Relaxed structures: Ba2Ca2As2O

One point defect at a time was put into Ba2Ca2As2O: Ca vacancy; As vacancy; Ca-on-Ba antisite. The perfect cell has 35 atoms. Its lattice was held, and the atoms relaxed.

A neutral Ca vacancy in Ba2Ca2As2O (I4/mmm), 35-atom cell, relaxed in r2SCAN:
{"group": "C2/m", "cell": {"a": 14.898, "b": 17.004, "c": 10.535, "beta": 135.0}, "sites": [["As", "4h", 0, 0.3752, 0.5], ["As", "8j", 0.1049, 0.1298, 0.8927], ["As", "8j", 0.1989, 0.374, 0.301], ["Ba", "4h", 0, 0.17, 0.5], ["Ba", "8j", 0.0994, 0.3321, 0.8992], ["Ba", "8j", 0.1925, 0.1608, 0.289], ["Ca", "2b", 0, 0.5, 0], ["Ca", "4i", 0.0901, 0, 0.374], ["Ca", "4i", 0.0917, 0.5, 0.3959], ["Ca", "4i", 0.1999, 0, 0.7896], ["Ca", "4i", 0.2228, 0.5, 0.8246], ["O", "2c", 0, 0, 0.5], ["O", "4i", 0.1048, 0.5, 0.907], ["O", "4i", 0.2152, 0, 0.3218]]}

A neutral Ca vacancy in Ba2Ca2As2O (I4/mmm), 35-atom cell, relaxed in PBEsol:
{"group": "C2/m", "cell": {"a": 14.74, "b": 16.803, "c": 10.423, "beta": 135.0}, "sites": [["As", "4h", 0, 0.3752, 0.5], ["As", "8j", 0.1053, 0.1303, 0.8926], ["As", "8j", 0.1991, 0.3739, 0.3017], ["Ba", "4h", 0, 0.1702, 0.5], ["Ba", "8j", 0.0993, 0.332, 0.8992], ["Ba", "8j", 0.1924, 0.1609, 0.2888], ["Ca", "2b", 0, 0.5, 0], ["Ca", "4i", 0.0896, 0, 0.3738], ["Ca", "4i", 0.0922, 0.5, 0.3962], ["Ca", "4i", 0.2, 0, 0.7897], ["Ca", "4i", 0.2224, 0.5, 0.8246], ["O", "2c", 0, 0, 0.5], ["O", "4i", 0.1047, 0.5, 0.9068], ["O", "4i", 0.214, 0, 0.3202]]}

A neutral As vacancy in Ba2Ca2As2O (I4/mmm), 35-atom cell, relaxed in r2SCAN:
{"group": "I4", "cell": {"a": 10.535, "c": 17.004}, "sites": [["As", "2a", 0, 0, 0.2206], ["As", "8c", 0.0996, 0.2997, 0.7246], ["As", "8c", 0.102, 0.3005, 0.4751], ["Ba", "2a", 0, 0, 0.4291], ["Ba", "2a", 0, 0, 0.7675], ["Ba", "8c", 0.1013, 0.3002, 0.2707], ["Ba", "8c", 0.1024, 0.3074, 0.9303], ["Ca", "4b", 0, 0.5, 0.1007], ["Ca", "8c", 0.0987, 0.7997, 0.5998], ["Ca", "8c", 0.1021, 0.7962, 0.1028], ["O", "2a", 0, 0, 0.6007], ["O", "8c", 0.0995, 0.299, 0.0981]]}

A neutral As vacancy in Ba2Ca2As2O (I4/mmm), 35-atom cell, relaxed in PBEsol:
{"group": "I4", "cell": {"a": 10.423, "c": 16.803}, "sites": [["As", "2a", 0, 0, 0.2214], ["As", "8c", 0.0996, 0.2996, 0.725], ["As", "8c", 0.1017, 0.3004, 0.4748], ["Ba", "2a", 0, 0, 0.4289], ["Ba", "2a", 0, 0, 0.7681], ["Ba", "8c", 0.1013, 0.2999, 0.2708], ["Ba", "8c", 0.1026, 0.3079, 0.9299], ["Ca", "4b", 0, 0.5, 0.1008], ["Ca", "8c", 0.0988, 0.7997, 0.6], ["Ca", "8c", 0.1019, 0.7965, 0.1025], ["O", "2a", 0, 0, 0.6011], ["O", "8c", 0.0994, 0.2989, 0.0979]]}

A neutral Ca-on-Ba antisite in Ba2Ca2As2O (I4/mmm), 35-atom cell, relaxed in r2SCAN:
{"group": "I4", "cell": {"a": 10.535, "c": 17.004}, "sites": [["As", "2a", 0, 0, 0.2253], ["As", "2a", 0, 0, 0.9747], ["As", "8c", 0.0984, 0.294, 0.7261], ["As", "8c", 0.0994, 0.2991, 0.4758], ["Ba", "2a", 0, 0, 0.4294], ["Ba", "8c", 0.0982, 0.2947, 0.9294], ["Ba", "8c", 0.1006, 0.3022, 0.2691], ["Ca", "2a", 0, 0, 0.7484], ["Ca", "4b", 0, 0.5, 0.0987], ["Ca", "8c", 0.1, 0.7987, 0.6005], ["Ca", "8c", 0.1008, 0.7999, 0.1009], ["O", "2a", 0, 0, 0.61], ["O", "8c", 0.0988, 0.3001, 0.1019]]}

A neutral Ca-on-Ba antisite in Ba2Ca2As2O (I4/mmm), 35-atom cell, relaxed in PBEsol:
{"group": "I4", "cell": {"a": 10.423, "c": 16.803}, "sites": [["As", "2a", 0, 0, 0.2254], ["As", "2a", 0, 0, 0.9737], ["As", "8c", 0.0986, 0.2945, 0.7264], ["As", "8c", 0.0995, 0.2989, 0.4754], ["Ba", "2a", 0, 0, 0.4289], ["Ba", "8c", 0.0982, 0.2951, 0.9292], ["Ba", "8c", 0.1007, 0.3021, 0.2693], ["Ca", "2a", 0, 0, 0.7498], ["Ca", "4b", 0, 0.5, 0.0989], ["Ca", "8c", 0.0999, 0.7989, 0.6005], ["Ca", "8c", 0.1008, 0.7999, 0.1008], ["O", "2a", 0, 0, 0.6104], ["O", "8c", 0.0989, 0.3001, 0.1019]]}
